Relaxed structures: CdZn4SeTe4

In CdZn4SeTe4, every Cd atom was replaced by Be or Mg. Each began in the structure of CdZn4SeTe4, and the atoms and the lattice relaxed within its symmetry.

CdZn4SeTe4 (Imm2), relaxed in vdW-DF3-opt2 (Quantum ESPRESSO):
{"group": "Imm2", "cell": {"a": 4.331, "b": 21.557, "c": 6.127}, "sites": [["Cd", "2a", 0, 0, 0.9998], ["Se", "2b", 0, 0.5, 0.7543], ["Te", "4d", 0, 0.1031, 0.7165], ["Te", "4d", 0, 0.3028, 0.7163], ["Zn", "4d", 0, 0.2032, 0.9673], ["Zn", "4d", 0, 0.4033, 0.9694]]}

BeZn4SeTe4 (Imm2), relaxed in r2SCAN (our DFT code):
{"group": "Imm2", "cell": {"a": 4.191, "b": 21.09, "c": 5.906}, "sites": [["Be", "2a", 0, 0, 0.007], ["Se", "2b", 0, 0.5, 0.3062], ["Te", "4d", 0, 0.0912, 0.2648], ["Te", "4d", 0, 0.3031, 0.2669], ["Zn", "4d", 0, 0.1977, 0.0304], ["Zn", "4d", 0, 0.4105, 0.0349]]}

BeZn4SeTe4 (Imm2), relaxed in PBEsol (our DFT code):
{"group": "Imm2", "cell": {"a": 4.157, "b": 20.923, "c": 5.86}, "sites": [["Be", "2a", 0, 0, 0.0051], ["Se", "2b", 0, 0.5, 0.308], ["Te", "4d", 0, 0.0909, 0.2644], ["Te", "4d", 0, 0.3032, 0.2666], ["Zn", "4d", 0, 0.1976, 0.031], ["Zn", "4d", 0, 0.4107, 0.0349]]}

BeZn4SeTe4 (Imm2), relaxed in vdW-DF3-opt2 (Quantum ESPRESSO):
{"group": "Imm2", "cell": {"a": 4.187, "b": 21.095, "c": 5.902}, "sites": [["Be", "2a", 0, 0, 0.9945], ["Se", "2b", 0, 0.5, 0.6907], ["Te", "4d", 0, 0.0907, 0.7359], ["Te", "4d", 0, 0.3033, 0.734], ["Zn", "4d", 0, 0.1976, 0.9689], ["Zn", "4d", 0, 0.411, 0.965]]}

MgZn4SeTe4 (Imm2), relaxed in r2SCAN (our DFT code):
{"group": "Imm2", "cell": {"a": 4.313, "b": 21.461, "c": 6.097}, "sites": [["Mg", "2a", 0, 0, 0.0101], ["Se", "2b", 0, 0.5, 0.7441], ["Te", "4d", 0, 0.1005, 0.7189], ["Te", "4d", 0, 0.3025, 0.7166], ["Zn", "4d", 0, 0.2019, 0.965], ["Zn", "4d", 0, 0.4036, 0.9689]]}

MgZn4SeTe4 (Imm2), relaxed in PBEsol (our DFT code):
{"group": "Imm2", "cell": {"a": 4.285, "b": 21.306, "c": 6.057}, "sites": [["Mg", "2a", 0, 0, 0.9902], ["Se", "2b", 0, 0.5, 0.2537], ["Te", "4d", 0, 0.101, 0.2818], ["Te", "4d", 0, 0.3026, 0.2839], ["Zn", "4d", 0, 0.2022, 0.0348], ["Zn", "4d", 0, 0.4034, 0.0311]]}

MgZn4SeTe4 (Imm2), relaxed in vdW-DF3-opt2 (Quantum ESPRESSO):
{"group": "Imm2", "cell": {"a": 4.316, "b": 21.469, "c": 6.095}, "sites": [["Mg", "2a", 0, 0, 0.9903], ["Se", "2b", 0, 0.5, 0.2572], ["Te", "4d", 0, 0.1004, 0.2806], ["Te", "4d", 0, 0.3027, 0.2833], ["Zn", "4d", 0, 0.2021, 0.0349], ["Zn", "4d", 0, 0.4039, 0.031]]}

MgZn4SeTe4 (Imm2), relaxed in LDA (CP2K):
{"group": "Imm2", "cell": {"a": 4.258, "b": 21.185, "c": 6.019}, "sites": [["Mg", "2a", 0, 0, 0.0074], ["Se", "2b", 0, 0.5, 0.7476], ["Te", "4d", 0, 0.1016, 0.7176], ["Te", "4d", 0, 0.3026, 0.7165], ["Zn", "4d", 0, 0.2023, 0.9663], ["Zn", "4d", 0, 0.4034, 0.9686]]}

MgZn4SeTe4 (Imm2), held on the lattice of CdZn4SeTe4, relaxed in r2SCAN (our DFT code):
{"group": "Imm2", "cell": {"a": 4.328, "b": 21.541, "c": 6.127}, "sites": [["Mg", "2a", 0, 0, 0.99], ["Se", "2b", 0, 0.5, 0.2557], ["Te", "4d", 0, 0.1005, 0.2812], ["Te", "4d", 0, 0.3025, 0.2834], ["Zn", "4d", 0, 0.2019, 0.035], ["Zn", "4d", 0, 0.4036, 0.0311]]}

MgZn4SeTe4 (Imm2), held on the lattice of CdZn4SeTe4, relaxed in PBEsol (our DFT code):
{"group": "Imm2", "cell": {"a": 4.294, "b": 21.375, "c": 6.075}, "sites": [["Mg", "2a", 0, 0, 0.0096], ["Se", "2b", 0, 0.5, 0.7466], ["Te", "4d", 0, 0.101, 0.7182], ["Te", "4d", 0, 0.3026, 0.7162], ["Zn", "4d", 0, 0.2021, 0.9652], ["Zn", "4d", 0, 0.4034, 0.9688]]}

MgZn4SeTe4 (Imm2), held on the lattice of CdZn4SeTe4, relaxed in vdW-DF3-opt2 (Quantum ESPRESSO):
{"group": "Imm2", "cell": {"a": 4.331, "b": 21.557, "c": 6.127}, "sites": [["Mg", "2a", 0, 0, 0.9906], ["Se", "2b", 0, 0.5, 0.2569], ["Te", "4d", 0, 0.1005, 0.2807], ["Te", "4d", 0, 0.3026, 0.2832], ["Zn", "4d", 0, 0.202, 0.0349], ["Zn", "4d", 0, 0.4038, 0.0311]]}
